Relaxed surfaces of Fe3Pt4Ag (P4/mmm)

Miller indices refer to the conventional cell with roughly a = 2.8 Å, c = 15.2 Å. A slab's termination, or an adsorbate's site, needn't be the most stable one. Unless it was free, the lattice is the bulk crystal's, which may come from another functional.

A (104) slab (4 Ag, 12 Fe and 16 Pt atoms, net moment 45.4 μB), relaxed in r2SCAN:
32
Lattice="2.7607 0 0 0 18.7865 0 0 0 21.3922" pbc="T T F"
Ag 0 6.253 7.245
Pt 1.38 3.588 7.263
Fe 0 15.672 7.254
Fe 0 1.393 7.35
Fe 0 11.117 7.415
Pt 1.38 17.955 7.364
Pt 1.38 13.444 7.501
Pt 1.38 8.91 7.558
Pt 1.38 16.096 9.436
Pt 1.38 1.94 9.48
Ag 0 4.532 9.545
Pt 1.38 11.531 9.577
Fe 0 18.456 9.559
Pt 1.38 7.055 9.678
Fe 0 13.83 9.684
Fe 0 9.253 9.775
Fe 0 16.96 11.617
Pt 1.38 0.372 11.714
Fe 0 12.383 11.709
Ag 0 2.895 11.848
Fe 0 7.758 11.833
Pt 1.38 14.682 11.815
Pt 1.38 5.487 11.912
Pt 1.38 10.118 11.956
Pt 1.38 17.303 13.834
Pt 1.38 12.77 13.891
Fe 0 6.034 14.042
Pt 1.38 8.259 14.028
Fe 0 15.097 13.977
Ag 0 1.174 14.147
Pt 1.38 3.839 14.13
Fe 0 10.542 14.139

A (104) slab with N added as an adsorbate (12 Ag, 36 Fe, 1 N and 48 Pt atoms, net moment 136.3 μB), relaxed in r2SCAN with the first 48 atoms held:
97
Lattice="8.2821 0 0 0 18.7865 0 0 0 21.3922" pbc="T T F"
Pt 1.38 3.588 6.013
Pt 4.141 3.588 6.013
Pt 6.902 3.588 6.013
Ag 0 6.253 5.995
Ag 2.761 6.253 5.995
Ag 5.521 6.253 5.995
Fe 0 15.672 6.004
Fe 2.761 15.672 6.004
Fe 5.521 15.672 6.004
Fe 0 1.393 6.1
Fe 2.761 1.393 6.1
Fe 5.521 1.393 6.1
Pt 1.38 17.955 6.114
Pt 4.141 17.955 6.114
Pt 6.902 17.955 6.114
Fe 0 11.117 6.165
Fe 2.761 11.117 6.165
Fe 5.521 11.117 6.165
Pt 1.38 8.91 6.308
Pt 4.141 8.91 6.308
Pt 6.902 8.91 6.308
Pt 1.38 13.444 6.251
Pt 4.141 13.444 6.251
Pt 6.902 13.444 6.251
Pt 1.38 1.94 8.23
Pt 4.141 1.94 8.23
Pt 6.902 1.94 8.23
Pt 1.38 16.096 8.186
Pt 4.141 16.096 8.186
Pt 6.902 16.096 8.186
Ag 0 4.532 8.295
Ag 2.761 4.532 8.295
Ag 5.521 4.532 8.295
Pt 1.38 11.531 8.327
Pt 4.141 11.531 8.327
Pt 6.902 11.531 8.327
Fe 0 18.456 8.309
Fe 2.761 18.456 8.309
Fe 5.521 18.456 8.309
Pt 1.38 7.055 8.428
Pt 4.141 7.055 8.428
Pt 6.902 7.055 8.428
Fe 0 13.83 8.434
Fe 2.761 13.83 8.434
Fe 5.521 13.83 8.434
Fe 0 9.253 8.525
Fe 2.761 9.253 8.525
Fe 5.521 9.253 8.525
Fe 5.521 12.384 10.443
Fe 2.767 16.969 10.375
Fe 5.521 16.96 10.374
Fe 8.275 16.969 10.375
Pt 1.38 0.379 10.458
Pt 4.142 0.382 10.459
Pt 6.9 0.382 10.459
Fe 0.052 12.374 10.49
Fe 2.709 12.374 10.49
Pt 4.139 14.681 10.55
Pt 6.904 14.681 10.55
Ag 0 2.902 10.597
Ag 2.76 2.902 10.597
Ag 5.521 2.901 10.597
Fe 2.775 7.761 10.561
Fe 5.521 7.767 10.569
Fe 8.267 7.761 10.561
Pt 1.38 14.689 10.571
Pt 1.38 5.493 10.666
Pt 4.143 5.49 10.669
Pt 6.899 5.49 10.669
Pt 1.38 10.086 10.697
Pt 4.139 10.124 10.716
Pt 6.904 10.124 10.716
Pt 4.16 12.769 12.615
Pt 6.883 12.769 12.615
Pt 1.38 17.344 12.591
Pt 4.151 17.354 12.594
Pt 6.892 17.354 12.594
Pt 1.38 8.183 12.746
Pt 1.38 12.971 12.749
Fe 5.521 15.125 12.712
Fe 2.795 15.173 12.706
Fe 8.247 15.173 12.706
Fe 2.766 5.995 12.795
Fe 5.521 5.997 12.806
Fe 8.277 5.995 12.795
Pt 4.143 8.223 12.759
Pt 6.899 8.223 12.759
Ag 0 1.187 12.902
Ag 2.76 1.187 12.902
Ag 5.521 1.195 12.907
Pt 1.38 3.824 12.891
Pt 4.142 3.82 12.892
Pt 6.901 3.82 12.892
Fe 0.009 10.514 12.931
Fe 2.751 10.514 12.931
Fe 5.521 10.516 12.884
N 1.38 11.322 13.841

A (104) slab with O added as an adsorbate (12 Ag, 36 Fe, 1 O and 48 Pt atoms, net moment 137.5 μB), relaxed in r2SCAN with the first 48 atoms held:
97
Lattice="8.2821 0 0 0 18.7865 0 0 0 21.3922" pbc="T T F"
Pt 1.38 3.588 6.013
Pt 4.141 3.588 6.013
Pt 6.902 3.588 6.013
Ag 0 6.253 5.995
Ag 2.761 6.253 5.995
Ag 5.521 6.253 5.995
Fe 0 15.672 6.004
Fe 2.761 15.672 6.004
Fe 5.521 15.672 6.004
Fe 0 1.393 6.1
Fe 2.761 1.393 6.1
Fe 5.521 1.393 6.1
Pt 1.38 17.955 6.114
Pt 4.141 17.955 6.114
Pt 6.902 17.955 6.114
Fe 0 11.117 6.165
Fe 2.761 11.117 6.165
Fe 5.521 11.117 6.165
Pt 1.38 8.91 6.308
Pt 4.141 8.91 6.308
Pt 6.902 8.91 6.308
Pt 1.38 13.444 6.251
Pt 4.141 13.444 6.251
Pt 6.902 13.444 6.251
Pt 1.38 1.94 8.23
Pt 4.141 1.94 8.23
Pt 6.902 1.94 8.23
Pt 1.38 16.096 8.186
Pt 4.141 16.096 8.186
Pt 6.902 16.096 8.186
Ag 0 4.532 8.295
Ag 2.761 4.532 8.295
Ag 5.521 4.532 8.295
Pt 1.38 11.531 8.327
Pt 4.141 11.531 8.327
Pt 6.902 11.531 8.327
Fe 0 18.456 8.309
Fe 2.761 18.456 8.309
Fe 5.521 18.456 8.309
Pt 1.38 7.055 8.428
Pt 4.141 7.055 8.428
Pt 6.902 7.055 8.428
Fe 0 13.83 8.434
Fe 2.761 13.83 8.434
Fe 5.521 13.83 8.434
Fe 0 9.253 8.525
Fe 2.761 9.253 8.525
Fe 5.521 9.253 8.525
Fe 5.521 12.38 10.445
Fe 2.765 16.968 10.374
Fe 5.521 16.962 10.375
Fe 8.278 16.968 10.374
Pt 1.38 0.38 10.457
Pt 4.142 0.382 10.458
Pt 6.901 0.382 10.458
Fe 0.045 12.373 10.486
Fe 2.716 12.373 10.486
Pt 4.14 14.683 10.547
Pt 6.903 14.683 10.547
Ag 0 2.903 10.597
Ag 2.76 2.903 10.597
Ag 5.521 2.901 10.595
Fe 2.775 7.768 10.555
Fe 5.521 7.768 10.561
Fe 8.268 7.768 10.555
Pt 1.38 14.681 10.567
Pt 1.38 5.496 10.67
Pt 4.143 5.49 10.67
Pt 6.899 5.49 10.67
Pt 1.38 10.096 10.718
Pt 4.136 10.123 10.72
Pt 6.907 10.123 10.72
Pt 4.156 12.782 12.609
Pt 6.887 12.782 12.609
Pt 1.38 17.352 12.592
Pt 4.15 17.358 12.595
Pt 6.893 17.358 12.595
Pt 1.38 8.159 12.732
Pt 1.38 12.998 12.714
Fe 5.521 15.131 12.712
Fe 2.796 15.178 12.697
Fe 8.247 15.178 12.697
Fe 2.769 5.978 12.801
Fe 5.521 5.986 12.808
Fe 8.274 5.978 12.801
Pt 4.144 8.204 12.755
Pt 6.899 8.204 12.755
Ag 0 1.185 12.904
Ag 2.761 1.185 12.904
Ag 5.521 1.192 12.909
Pt 1.38 3.812 12.892
Pt 4.143 3.81 12.895
Pt 6.9 3.81 12.895
Fe 2.79 10.508 12.948
Fe 5.521 10.517 12.887
Fe 8.253 10.508 12.948
O 1.38 11.262 13.942

A (104) slab (12 Ag, 36 Fe and 48 Pt atoms, net moment 137.2 μB), relaxed in r2SCAN with the first 48 atoms held:
96
Lattice="8.2821 0 0 0 18.7865 0 0 0 21.3922" pbc="T T F"
Pt 1.38 3.588 6.013
Pt 4.141 3.588 6.013
Pt 6.902 3.588 6.013
Ag 0 6.253 5.995
Ag 2.761 6.253 5.995
Ag 5.521 6.253 5.995
Fe 0 15.672 6.004
Fe 2.761 15.672 6.004
Fe 5.521 15.672 6.004
Fe 0 1.393 6.1
Fe 2.761 1.393 6.1
Fe 5.521 1.393 6.1
Pt 1.38 17.955 6.114
Pt 4.141 17.955 6.114
Pt 6.902 17.955 6.114
Fe 0 11.117 6.165
Fe 2.761 11.117 6.165
Fe 5.521 11.117 6.165
Pt 1.38 8.91 6.308
Pt 4.141 8.91 6.308
Pt 6.902 8.91 6.308
Pt 1.38 13.444 6.251
Pt 4.141 13.444 6.251
Pt 6.902 13.444 6.251
Pt 1.38 1.94 8.23
Pt 4.141 1.94 8.23
Pt 6.902 1.94 8.23
Pt 1.38 16.096 8.186
Pt 4.141 16.096 8.186
Pt 6.902 16.096 8.186
Ag 0 4.532 8.295
Ag 2.761 4.532 8.295
Ag 5.521 4.532 8.295
Pt 1.38 11.531 8.327
Pt 4.141 11.531 8.327
Pt 6.902 11.531 8.327
Fe 0 18.456 8.309
Fe 2.761 18.456 8.309
Fe 5.521 18.456 8.309
Pt 1.38 7.055 8.428
Pt 4.141 7.055 8.428
Pt 6.902 7.055 8.428
Fe 0 13.83 8.434
Fe 2.761 13.83 8.434
Fe 5.521 13.83 8.434
Fe 0 9.253 8.525
Fe 2.761 9.253 8.525
Fe 5.521 9.253 8.525
Fe 2.762 16.967 10.37
Fe 5.521 16.967 10.369
Fe 8.281 16.967 10.37
Pt 1.38 0.376 10.464
Pt 4.141 0.378 10.463
Pt 6.902 0.378 10.463
Fe 0.007 12.385 10.458
Fe 2.753 12.385 10.458
Fe 5.521 12.386 10.453
Ag 0 2.9 10.601
Ag 2.76 2.9 10.601
Ag 5.521 2.9 10.601
Fe 2.762 7.754 10.587
Fe 5.521 7.754 10.588
Fe 8.281 7.754 10.587
Pt 1.38 14.689 10.562
Pt 4.142 14.686 10.56
Pt 6.901 14.686 10.56
Pt 1.38 5.491 10.666
Pt 4.141 5.49 10.665
Pt 6.902 5.49 10.665
Pt 1.38 10.111 10.702
Pt 4.141 10.116 10.705
Pt 6.901 10.116 10.705
Pt 1.38 12.781 12.64
Pt 4.142 12.773 12.634
Pt 6.901 12.773 12.634
Pt 1.38 17.307 12.59
Pt 4.142 17.316 12.588
Pt 6.9 17.316 12.588
Fe 2.768 15.108 12.719
Fe 5.521 15.108 12.723
Fe 8.274 15.108 12.719
Fe -0.001 6.03 12.792
Fe 2.761 6.03 12.792
Fe 5.521 6.03 12.793
Pt 1.38 8.255 12.784
Pt 4.141 8.251 12.784
Pt 6.902 8.251 12.784
Ag 0.001 1.179 12.9
Ag 2.76 1.179 12.9
Ag 5.521 1.182 12.901
Pt 1.38 3.843 12.89
Pt 4.141 3.842 12.889
Pt 6.902 3.842 12.889
Fe 2.764 10.544 12.876
Fe 5.521 10.541 12.885
Fe 8.279 10.544 12.876
